Relaxed structures from a DFT study of MeCpH adsorbed on Ir(211)

They can include metastable forms and reference structures, such as a clean host or a free molecule. Learned potentials proposed many of the starting structures, and made any amorphous part.

A slab (C6H8Ir72), relaxed in rev-vdW-DF2 with the first 36 atoms held:
86
Lattice="10.5678 0 0 -2.1136 10.3543 0 0 0 25" pbc="T T F"
Ir 9.511 0.863 6
Ir 7.397 2.589 6
Ir 5.284 4.314 6
Ir 3.17 6.04 6
Ir 1.057 7.766 6
Ir -1.057 9.492 6
Ir 3.523 0 6.788
Ir 1.409 1.726 6.788
Ir -0.705 3.451 6.788
Ir 7.75 5.177 6.788
Ir 5.636 6.903 6.788
Ir 3.523 8.629 6.788
Ir 5.988 0.863 7.575
Ir 3.875 2.589 7.575
Ir 1.761 4.314 7.575
Ir -0.352 6.04 7.575
Ir 8.102 7.766 7.575
Ir 5.988 9.492 7.575
Ir 0 0 8.363
Ir 8.454 1.726 8.363
Ir 6.341 3.451 8.363
Ir 4.227 5.177 8.363
Ir 2.114 6.903 8.363
Ir 0 8.629 8.363
Ir 2.466 0.863 9.151
Ir 0.352 2.589 9.151
Ir 8.806 4.314 9.151
Ir 6.693 6.04 9.151
Ir 4.579 7.766 9.151
Ir 2.466 9.492 9.151
Ir 7.045 0 9.938
Ir 4.932 1.726 9.938
Ir 2.818 3.451 9.938
Ir 0.705 5.177 9.938
Ir -1.409 6.903 9.938
Ir 7.045 8.629 9.938
Ir 9.496 0.843 10.721
Ir 7.379 2.57 10.717
Ir 5.269 4.295 10.714
Ir 3.156 6.022 10.719
Ir 1.04 7.748 10.715
Ir -1.071 9.469 10.717
Ir 1.393 1.702 11.452
Ir 9.844 3.432 11.452
Ir 7.73 5.157 11.454
Ir 5.618 6.881 11.459
Ir 3.505 8.606 11.46
Ir 1.393 10.331 11.454
Ir 6.014 0.851 12.287
Ir 3.887 2.589 12.258
Ir 1.768 4.322 12.251
Ir -0.354 6.052 12.256
Ir 8.084 7.789 12.288
Ir 5.993 9.497 12.289
Ir 0.008 0.007 13.12
Ir 8.461 1.734 13.118
Ir 6.343 3.45 13.14
Ir 4.228 5.17 13.147
Ir 2.106 6.903 13.148
Ir -0.002 8.631 13.145
Ir 2.449 0.852 13.776
Ir 0.346 2.583 13.773
Ir 8.799 4.297 13.776
Ir 6.686 6.008 13.775
Ir 4.55 7.728 13.759
Ir 2.436 9.478 13.774
Ir 4.849 1.672 14.499
Ir 2.757 3.379 14.501
Ir 0.643 5.105 14.5
Ir 9.117 6.812 14.498
Ir 7.015 8.565 14.573
Ir 4.883 10.321 14.57
H 9.752 1.144 15.976
C 7.689 0.563 16.541
C 7.415 9.363 16.526
H 7.334 2.693 16.604
C 6.188 8.617 16.604
C 5.054 9.573 16.605
C 9.209 0.486 16.675
H 8.361 8.974 16.908
H 5.9 1.707 17.003
H 6.091 7.602 16.994
H 4.075 9.309 17.01
C 6.998 1.773 17.107
H 9.488 0.813 17.699
H 7.229 1.87 18.184

A slab (C6H8Ir72), relaxed in rev-vdW-DF2 with the first 36 atoms held:
86
Lattice="10.5678 0 0 -2.1136 10.3543 0 0 0 25" pbc="T T F"
Ir 9.511 0.863 6
Ir 7.397 2.589 6
Ir 5.284 4.314 6
Ir 3.17 6.04 6
Ir 1.057 7.766 6
Ir -1.057 9.492 6
Ir 3.523 0 6.788
Ir 1.409 1.726 6.788
Ir -0.705 3.451 6.788
Ir 7.75 5.177 6.788
Ir 5.636 6.903 6.788
Ir 3.523 8.629 6.788
Ir 5.988 0.863 7.575
Ir 3.875 2.589 7.575
Ir 1.761 4.314 7.575
Ir -0.352 6.04 7.575
Ir 8.102 7.766 7.575
Ir 5.988 9.492 7.575
Ir 0 0 8.363
Ir 8.454 1.726 8.363
Ir 6.341 3.451 8.363
Ir 4.227 5.177 8.363
Ir 2.114 6.903 8.363
Ir 0 8.629 8.363
Ir 2.466 0.863 9.151
Ir 0.352 2.589 9.151
Ir 8.806 4.314 9.151
Ir 6.693 6.04 9.151
Ir 4.579 7.766 9.151
Ir 2.466 9.492 9.151
Ir 7.045 0 9.938
Ir 4.932 1.726 9.938
Ir 2.818 3.451 9.938
Ir 0.705 5.177 9.938
Ir -1.409 6.903 9.938
Ir 7.045 8.629 9.938
Ir 9.497 0.845 10.718
Ir 7.381 2.571 10.717
Ir 5.269 4.292 10.719
Ir 3.154 6.02 10.72
Ir 1.038 7.747 10.719
Ir -1.071 9.472 10.717
Ir 1.392 1.703 11.458
Ir 9.846 3.43 11.457
Ir 7.734 5.152 11.455
Ir 5.62 6.881 11.451
Ir 3.504 8.609 11.451
Ir 1.387 10.335 11.456
Ir 5.985 0.877 12.257
Ir 3.857 2.609 12.288
Ir 1.765 4.317 12.285
Ir -0.328 6.029 12.287
Ir 8.117 7.764 12.261
Ir 5.997 9.501 12.251
Ir 8.451 1.726 13.148
Ir 6.332 3.453 13.147
Ir 4.232 5.189 13.121
Ir 2.123 6.911 13.12
Ir 0.004 8.623 13.145
Ir -2.113 10.351 13.149
Ir 2.459 0.829 13.777
Ir 0.325 2.557 13.759
Ir 8.773 4.3 13.774
Ir 6.673 6.029 13.775
Ir 4.572 7.759 13.771
Ir 2.458 9.472 13.776
Ir 4.894 1.629 14.498
Ir 9.071 6.851 14.498
Ir 6.981 8.558 14.502
Ir 4.872 10.281 14.501
Ir 2.786 3.401 14.566
Ir 0.655 5.133 14.565
C 2.865 4.544 16.426
C 1.711 5.471 16.429
H 0.277 2.522 16.579
H 3.888 4.89 16.582
H 1.831 6.544 16.597
C 2.382 3.212 16.68
C 0.506 4.723 16.701
H 3.01 2.443 17.131
C 0.91 3.292 17.052
H -0.887 6.346 17.075
H 8.961 4.716 17.162
C -0.703 5.302 17.386
H 0.808 3.157 18.149
H -0.557 5.298 18.482
